Relaxed surfaces of ThCu2P2 (P-3m1)

Miller indices refer to the conventional cell with roughly a = 4.0 Å, c = 6.5 Å. A slab's termination, or an adsorbate's site, needn't be the most stable one. Unless it was free, the lattice is the bulk crystal's, which may come from another functional.

A (10-11) slab (6 Cu, 6 P and 3 Th atoms), relaxed in r2SCAN:
15
Lattice="4.0077 0 0 2.0038 7.3604 0 0 0 23.5926" pbc="T T F"
P 4.008 0.415 8.529
Cu 2.004 1.48 8.587
Th 4.008 5.797 8.778
P 2.004 3.738 8.908
Cu 4.007 2.635 9.648
Cu 2.004 7.25 10.891
P 4.007 6.163 11.589
Th 2.004 4.087 11.796
P 4.008 2.011 12.004
Cu 2.003 0.924 12.702
Cu 4.008 5.539 13.945
P 2.003 4.437 14.685
Th 4.008 2.377 14.814
Cu 2.003 6.694 15.006
P 2.004 0.399 15.063

A (10-11) slab with H added as an adsorbate (12 Cu, 1 H, 12 P and 6 Th atoms), relaxed in r2SCAN with the first 16 atoms held:
31
Lattice="2.0038 7.3604 0 -8.0154 0 0 0 0 23.5926" pbc="T T F"
P -4.008 0.415 7.279
P 0 0.415 7.279
Cu -6.011 1.48 7.337
Cu -2.003 1.48 7.337
Th -4.008 5.797 7.528
Th 0 5.797 7.528
P -6.011 3.738 7.658
P -2.003 3.738 7.658
Cu -4.008 2.635 8.398
Cu 0 2.635 8.398
Cu -6.011 7.25 9.641
Cu -2.003 7.25 9.641
P -4.008 6.163 10.339
P 0 6.163 10.339
Th -6.012 4.087 10.546
Th -2.004 4.087 10.546
P -4.011 2.022 10.816
P 0.004 2.021 10.809
Cu -2.003 0.953 11.448
Cu -6.014 0.941 11.521
Cu -4.022 5.616 12.676
Cu 0.021 5.573 12.658
P -2.008 4.565 13.3
P -6.001 4.437 13.445
P -1.994 0.313 13.721
Th -0.123 2.437 13.749
Th -3.889 2.439 13.753
Cu -5.983 6.691 13.777
Cu -2.037 6.757 13.771
P -6.025 0.476 13.869
H -2.005 2.57 15.108

A (10-11) slab with H added as an adsorbate (12 Cu, 1 H, 12 P and 6 Th atoms), relaxed in r2SCAN with the first 16 atoms held:
31
Lattice="2.0038 7.3604 0 -8.0154 0 0 0 0 23.5926" pbc="T T F"
P -4.008 0.415 7.279
P 0 0.415 7.279
Cu -6.011 1.48 7.337
Cu -2.003 1.48 7.337
Th -4.008 5.797 7.528
Th 0 5.797 7.528
P -6.011 3.738 7.658
P -2.003 3.738 7.658
Cu -4.008 2.635 8.398
Cu 0 2.635 8.398
Cu -6.011 7.25 9.641
Cu -2.003 7.25 9.641
P -4.008 6.163 10.339
P 0 6.163 10.339
Th -6.012 4.087 10.546
Th -2.004 4.087 10.546
P -4.008 2.034 10.738
P 0 2.009 10.768
Cu -5.99 0.948 11.47
Cu -2.029 0.951 11.47
Cu -4.006 5.585 12.708
Cu 0.001 5.595 12.689
P -6.034 4.485 13.404
P -1.979 4.492 13.399
Th -0.002 2.412 13.614
Cu -2.004 6.735 13.746
P -6.016 0.426 13.811
P -1.997 0.425 13.808
Cu -6.01 6.719 13.76
Th -4.003 2.467 13.857
H -3.901 2.777 15.933

A (10-11) slab with H added as an adsorbate (12 Cu, 1 H, 12 P and 6 Th atoms), relaxed in r2SCAN with the first 16 atoms held:
31
Lattice="2.0038 7.3604 0 -8.0154 0 0 0 0 23.5926" pbc="T T F"
P -4.008 0.415 7.279
P 0 0.415 7.279
Cu -6.011 1.48 7.337
Cu -2.003 1.48 7.337
Th -4.008 5.797 7.528
Th 0 5.797 7.528
P -6.011 3.738 7.658
P -2.003 3.738 7.658
Cu -4.008 2.635 8.398
Cu 0 2.635 8.398
Cu -6.011 7.25 9.641
Cu -2.003 7.25 9.641
P -4.008 6.163 10.339
P 0 6.163 10.339
Th -6.012 4.087 10.546
Th -2.004 4.087 10.546
P -3.985 2.019 10.728
P -0.022 2.016 10.724
Cu -6.01 0.999 11.004
Cu -2.005 0.925 11.404
Cu -4.014 5.522 12.73
Cu 0.002 5.475 12.684
P -6.017 4.394 13.442
Th -0.003 2.345 13.524
Th -4.002 2.352 13.526
P -2.005 4.384 13.46
Cu -6.039 6.656 13.731
Cu -1.984 6.655 13.708
P -2.008 0.373 13.75
P -6.012 0.246 14.198
H -4.018 7.196 15.568

A (10-11) slab with H added as an adsorbate (12 Cu, 1 H, 12 P and 6 Th atoms, net moment 0.7 μB), relaxed in r2SCAN with the first 16 atoms held:
31
Lattice="2.0038 7.3604 0 -8.0154 0 0 0 0 23.5926" pbc="T T F"
P -4.008 0.415 7.279
P 0 0.415 7.279
Cu -6.011 1.48 7.337
Cu -2.003 1.48 7.337
Th -4.008 5.797 7.528
Th 0 5.797 7.528
P -6.011 3.738 7.658
P -2.003 3.738 7.658
Cu -4.008 2.635 8.398
Cu 0 2.635 8.398
Cu -6.011 7.25 9.641
Cu -2.003 7.25 9.641
P -4.008 6.163 10.339
P 0 6.163 10.339
Th -6.012 4.087 10.546
Th -2.004 4.087 10.546
P 0.01 2.008 10.748
P -4.019 2.011 10.756
Cu -2.004 0.967 11.376
Cu -6.013 0.916 11.452
Cu 0 5.384 12.647
Cu -4.01 5.504 12.693
P -2.015 4.408 13.438
P -6.001 4.388 13.453
P -2.006 0.243 13.628
Th -4 2.36 13.562
Th -0.005 2.353 13.556
Cu -6.008 6.647 13.749
P -6.012 0.363 13.824
Cu -2.01 6.656 13.751
H -1.991 1.535 14.616

A (10-11) slab with H added as an adsorbate (12 Cu, 1 H, 12 P and 6 Th atoms), relaxed in r2SCAN with the first 16 atoms held:
31
Lattice="2.0038 7.3604 0 -8.0154 0 0 0 0 23.5926" pbc="T T F"
P -4.008 0.415 7.279
P 0 0.415 7.279
Cu -6.011 1.48 7.337
Cu -2.003 1.48 7.337
Th -4.008 5.797 7.528
Th 0 5.797 7.528
P -6.011 3.738 7.658
P -2.003 3.738 7.658
Cu -4.008 2.635 8.398
Cu 0 2.635 8.398
Cu -6.011 7.25 9.641
Cu -2.003 7.25 9.641
P -4.008 6.163 10.339
P 0 6.163 10.339
Th -6.012 4.087 10.546
Th -2.004 4.087 10.546
P -4.006 2.023 10.745
P -0.001 2.036 10.7
Cu -6.018 0.966 11.345
Cu -1.996 0.969 11.356
Cu -0.057 5.488 12.746
Cu -3.956 5.464 12.759
P -5.99 4.355 13.444
Th -0.003 2.351 13.538
P -2.011 4.427 13.494
P -6.077 0.343 13.625
P -1.929 0.333 13.636
Th -4.005 2.257 13.646
Cu -6.005 6.606 13.615
Cu -2.005 6.686 14.116
H -4.012 0.517 15.248

A (10-11) slab (12 Cu, 12 P and 6 Th atoms), relaxed in HSE06+D4 with the first 16 atoms held:
30
Lattice="2.0038 7.3604 0 -8.0154 0 0 0 0 23.5926" pbc="T T F"
P -4.008 0.415 7.279
P 0 0.415 7.279
Cu -6.011 1.48 7.337
Cu -2.003 1.48 7.337
Th -4.008 5.797 7.528
Th 0 5.797 7.528
P -6.011 3.738 7.658
P -2.003 3.738 7.658
Cu -4.008 2.635 8.398
Cu 0 2.635 8.398
Cu -6.011 7.25 9.641
Cu -2.003 7.25 9.641
P -4.008 6.163 10.339
P 0 6.163 10.339
Th -6.012 4.087 10.546
Th -2.004 4.087 10.546
P -4.007 2.048 10.743
P 0.001 2.048 10.743
Cu -6.013 0.932 11.418
Cu -2.005 0.932 11.418
Cu -4.008 5.519 12.65
Cu 0 5.519 12.65
P -6.014 4.395 13.4
P -2.007 4.395 13.4
Th -4.006 2.355 13.524
Th 0.002 2.355 13.524
Cu -6.012 6.674 13.735
Cu -2.004 6.674 13.735
P -6.011 0.413 13.783
P -2.003 0.413 13.783

A (10-11) slab with H added as an adsorbate (12 Cu, 1 H, 12 P and 6 Th atoms, net moment 1 μB), relaxed in HSE06+D4 with the first 16 atoms held:
31
Lattice="2.0038 7.3604 0 -8.0154 0 0 0 0 23.5926" pbc="T T F"
P -4.008 0.415 7.279
P 0 0.415 7.279
Cu -6.011 1.48 7.337
Cu -2.003 1.48 7.337
Th -4.008 5.797 7.528
Th 0 5.797 7.528
P -6.011 3.738 7.658
P -2.003 3.738 7.658
Cu -4.008 2.635 8.398
Cu 0 2.635 8.398
Cu -6.011 7.25 9.641
Cu -2.003 7.25 9.641
P -4.008 6.163 10.339
P 0 6.163 10.339
Th -6.012 4.087 10.546
Th -2.004 4.087 10.546
P -3.99 2.054 10.716
P -0.017 2.052 10.716
Cu -6.012 1.002 11.057
Cu -2.006 0.939 11.366
Cu 0 5.455 12.641
Cu -4.015 5.501 12.68
P -2.012 4.34 13.427
P -6.017 4.367 13.404
Th -4.012 2.338 13.483
Th 0.006 2.335 13.486
Cu -1.985 6.646 13.632
P -2.008 0.399 13.707
Cu -6.041 6.654 13.653
P -6.014 0.262 14.143
H -4.02 7.183 15.501

A (10-11) slab with H added as an adsorbate (12 Cu, 1 H, 12 P and 6 Th atoms), relaxed in HSE06+D4 with the first 16 atoms held:
31
Lattice="2.0038 7.3604 0 -8.0154 0 0 0 0 23.5926" pbc="T T F"
P -4.008 0.415 7.279
P 0 0.415 7.279
Cu -6.011 1.48 7.337
Cu -2.003 1.48 7.337
Th -4.008 5.797 7.528
Th 0 5.797 7.528
P -6.011 3.738 7.658
P -2.003 3.738 7.658
Cu -4.008 2.635 8.398
Cu 0 2.635 8.398
Cu -6.011 7.25 9.641
Cu -2.003 7.25 9.641
P -4.008 6.163 10.339
P 0 6.163 10.339
Th -6.012 4.087 10.546
Th -2.004 4.087 10.546
P -3.99 2.046 10.736
P -0.019 2.041 10.733
Cu -6.012 1.001 10.966
Cu -2.009 0.939 11.365
Cu 0.002 5.442 12.639
Cu -4.018 5.498 12.667
P -6.021 4.359 13.409
P -2.006 4.379 13.413
Th -3.979 2.364 13.487
Th -0.029 2.35 13.485
Cu -6.049 6.652 13.628
Cu -1.984 6.675 13.581
P -2.008 0.394 13.716
P -6.019 0.277 14.031
H -4.02 7.287 15.412
